Relaxed structures from a DFT study of OH adsorbed on bare α-Al2O3(0001)

They can include metastable forms and reference structures, such as a clean host or a free molecule. Learned potentials proposed many of the starting structures, and made any amorphous part.

A slab (Al56HO85, net moment 1 μB), relaxed in r2SCAN+rVV10 with the first 35 atoms held:
142
Lattice="12.5758 0 0 -6.2879 10.891 0 0 0 24" pbc="T T F"
Al 0.001 0 5
Al 8.085 1.556 5
Al 3.594 3.112 5
Al -0.897 4.668 5
Al 7.187 6.224 5
Al 2.696 7.78 5
Al -1.796 9.335 5
O 11.002 0.59 5.137
O 1.299 1.069 5.137
O 3.871 1.453 5.137
O 6.511 2.146 5.137
O 9.383 2.625 5.137
O -0.621 3.009 5.137
O 2.019 3.702 5.137
O 4.892 4.181 5.137
O 7.464 4.565 5.137
O -2.472 5.258 5.137
O 0.401 5.737 5.137
O 2.972 6.121 5.137
O 5.612 6.814 5.137
O -4.091 7.293 5.137
O -1.519 7.677 5.137
O 1.121 8.369 5.137
O 3.994 8.848 5.137
O 6.565 9.233 5.137
O -3.37 9.925 5.137
O -0.498 10.404 5.137
O 2.074 10.789 5.137
Al 5.391 1.038 6.002
Al 0.899 2.594 6.002
Al 8.984 4.149 6.002
Al 4.492 5.705 6.002
Al 0.001 7.261 6.002
Al -4.49 8.817 6.002
Al 3.594 10.373 6.002
Al 2.695 0.518 6.285
Al 10.781 2.072 6.285
Al 6.289 3.63 6.283
Al 1.799 5.186 6.281
Al -2.697 6.745 6.282
Al 5.392 8.299 6.285
Al 0.898 9.855 6.284
O 4.277 0.061 7.281
O 6.791 0.56 7.283
O 9.592 0.933 7.283
O -0.218 1.622 7.288
O 2.303 2.113 7.274
O 5.106 2.49 7.281
O 7.874 3.172 7.284
O 10.392 3.67 7.287
O 0.612 4.046 7.276
O 3.385 4.733 7.272
O 5.897 5.228 7.28
O 8.698 5.598 7.282
O -1.115 6.291 7.274
O 1.401 6.787 7.281
O 4.206 7.158 7.28
O 6.972 7.837 7.281
O -3.089 8.338 7.283
O -0.29 8.713 7.285
O 2.477 9.398 7.283
O 4.993 9.896 7.283
O -4.781 10.263 7.276
Al 8.085 1.553 8.181
Al 3.598 3.114 8.171
Al -0.89 4.68 8.151
Al 7.19 6.221 8.178
Al 2.699 7.783 8.172
Al -1.803 9.338 8.18
Al -6.286 10.887 8.183
Al 5.385 1.036 8.587
Al 0.919 2.573 8.603
Al 8.979 4.141 8.591
Al 4.499 5.702 8.577
Al -0.005 7.269 8.578
Al -4.497 8.817 8.587
Al 3.595 10.374 8.591
O 2.213 3.599 9.427
O 8.37 0.1 9.485
O 11.17 0.48 9.485
O 1.11 0.946 9.451
O 3.877 1.658 9.474
O 6.682 2.031 9.48
O 9.205 2.527 9.491
O -0.603 3.225 9.478
O 4.705 4.093 9.482
O 7.47 4.768 9.48
O -2.303 5.148 9.47
O 0.205 5.641 9.459
O 2.981 6.325 9.464
O 5.782 6.697 9.479
O 8.296 7.194 9.479
O -1.51 7.877 9.486
O 1.287 8.249 9.487
O 3.8 8.75 9.479
O 6.57 9.431 9.479
O -3.201 9.809 9.48
O -0.687 10.307 9.48
Al 1.805 5.166 10.395
Al 2.668 0.533 10.485
Al 10.796 2.056 10.529
Al 6.272 3.624 10.477
Al -2.709 6.745 10.475
Al 5.386 8.299 10.477
Al 0.891 9.854 10.481
Al -0.95 4.67 10.727
Al 0.002 0.019 10.767
Al 8.084 1.553 10.763
Al 3.549 3.091 10.759
Al 7.176 6.216 10.76
Al 2.682 7.763 10.757
Al -1.81 9.342 10.76
O 0.613 4.107 11.456
O 6.954 0.447 11.623
O 9.596 1.127 11.642
O -0.376 1.538 11.617
O 2.413 2.005 11.585
O 5.087 2.696 11.622
O 7.671 3.073 11.631
O -2.032 3.562 11.625
O 3.156 4.628 11.611
O 6.055 5.109 11.626
O 8.701 5.8 11.622
O -1.296 6.171 11.629
O 1.543 6.617 11.6
O 4.2 7.347 11.618
O 6.779 7.739 11.626
O -2.923 8.22 11.625
O -0.287 8.919 11.626
O 2.286 9.284 11.632
O 5.162 9.78 11.62
O -4.775 10.466 11.63
O -2.209 10.863 11.626
Al 4.473 5.684 11.742
Al -0.013 7.261 11.745
Al 5.378 1.04 11.766
Al 8.966 4.141 11.792
Al -4.5 8.81 11.774
Al 3.586 10.357 11.784
Al 0.899 2.519 12.265
O 0.836 2.884 13.956
H 1.631 3.188 14.396

A slab (Al56HO85, net moment 1 μB), relaxed in r2SCAN+rVV10 with the first 35 atoms held:
142
Lattice="12.5758 0 0 -6.2879 10.891 0 0 0 24" pbc="T T F"
Al 0.001 0 5
Al 8.085 1.556 5
Al 3.594 3.112 5
Al -0.897 4.668 5
Al 7.187 6.224 5
Al 2.696 7.78 5
Al -1.796 9.335 5
O 11.002 0.59 5.137
O 1.299 1.069 5.137
O 3.871 1.453 5.137
O 6.511 2.146 5.137
O 9.383 2.625 5.137
O -0.621 3.009 5.137
O 2.019 3.702 5.137
O 4.892 4.181 5.137
O 7.464 4.565 5.137
O -2.472 5.258 5.137
O 0.401 5.737 5.137
O 2.972 6.121 5.137
O 5.612 6.814 5.137
O -4.091 7.293 5.137
O -1.519 7.677 5.137
O 1.121 8.369 5.137
O 3.994 8.848 5.137
O 6.565 9.233 5.137
O -3.37 9.925 5.137
O -0.498 10.404 5.137
O 2.074 10.789 5.137
Al 5.391 1.038 6.002
Al 0.899 2.594 6.002
Al 8.984 4.149 6.002
Al 4.492 5.705 6.002
Al 0.001 7.261 6.002
Al -4.49 8.817 6.002
Al 3.594 10.373 6.002
Al 2.697 0.521 6.285
Al 10.78 2.077 6.281
Al 6.289 3.632 6.284
Al 1.798 5.187 6.285
Al -2.694 6.742 6.284
Al 5.39 8.295 6.283
Al 0.899 9.853 6.284
O 4.278 0.06 7.285
O 6.793 0.558 7.283
O 9.593 0.931 7.28
O -0.215 1.619 7.276
O 2.3 2.112 7.288
O 5.104 2.487 7.283
O 7.867 3.175 7.279
O 10.379 3.677 7.271
O 0.613 4.049 7.274
O 3.385 4.731 7.276
O 5.896 5.231 7.28
O 8.694 5.605 7.28
O -1.114 6.289 7.28
O 1.404 6.785 7.28
O 4.207 7.158 7.283
O 6.974 7.845 7.283
O -3.089 8.345 7.285
O -0.285 8.714 7.283
O 2.482 9.395 7.284
O 4.994 9.891 7.276
O -4.78 10.275 7.288
Al 12.564 0.002 8.152
Al 8.083 1.558 8.172
Al 3.598 3.116 8.182
Al -0.901 4.671 8.171
Al 7.187 6.226 8.177
Al 2.697 7.772 8.179
Al -1.792 9.336 8.182
Al 5.389 1.038 8.589
Al 0.907 2.621 8.604
Al 8.983 4.157 8.579
Al 4.495 5.7 8.587
Al 0.005 7.257 8.588
Al -4.481 8.817 8.588
Al 3.59 10.364 8.578
O -0.628 3.229 9.426
O 8.384 0.101 9.486
O 11.184 0.469 9.46
O 1.103 0.976 9.479
O 3.883 1.654 9.486
O 6.692 2.027 9.481
O 9.201 2.528 9.459
O 2.22 3.6 9.45
O 4.718 4.086 9.479
O 7.477 4.771 9.477
O -2.3 5.143 9.476
O 0.221 5.639 9.472
O 2.988 6.326 9.48
O 5.791 6.699 9.479
O 8.306 7.199 9.483
O -1.506 7.885 9.478
O 1.301 8.255 9.479
O 3.817 8.757 9.487
O 6.578 9.434 9.475
O -3.2 9.819 9.495
O -0.678 10.311 9.488
Al 10.792 2.094 10.395
Al 2.702 0.543 10.528
Al 6.292 3.627 10.477
Al 1.797 5.156 10.485
Al -2.679 6.729 10.476
Al 5.395 8.284 10.476
Al 0.905 9.846 10.481
Al -6.264 10.849 10.728
Al 8.108 1.555 10.756
Al 3.576 3.106 10.765
Al -0.859 4.641 10.758
Al 7.199 6.215 10.76
Al 2.696 7.763 10.76
Al -1.791 9.334 10.764
O -0.271 1.591 11.463
O 6.989 0.448 11.63
O 9.668 1.14 11.598
O 2.447 2.018 11.614
O 5.119 2.693 11.62
O 7.709 3.077 11.619
O -1.996 3.532 11.6
O 0.65 4.201 11.586
O 3.204 4.635 11.63
O 6.077 5.112 11.626
O 8.719 5.798 11.625
O -1.285 6.17 11.619
O 1.578 6.659 11.626
O 4.224 7.362 11.625
O 6.795 7.745 11.622
O -2.901 8.216 11.63
O -0.268 8.908 11.624
O 2.302 9.294 11.626
O 5.186 9.797 11.631
O -4.764 10.465 11.634
O -2.18 10.859 11.644
Al 3.6 10.361 11.742
Al 5.41 1.038 11.768
Al 9.013 4.142 11.774
Al 4.502 5.7 11.774
Al 0.004 7.247 11.783
Al -4.475 8.804 11.764
Al 0.96 2.64 12.27
O 0.658 2.48 13.966
H 1.011 1.722 14.434
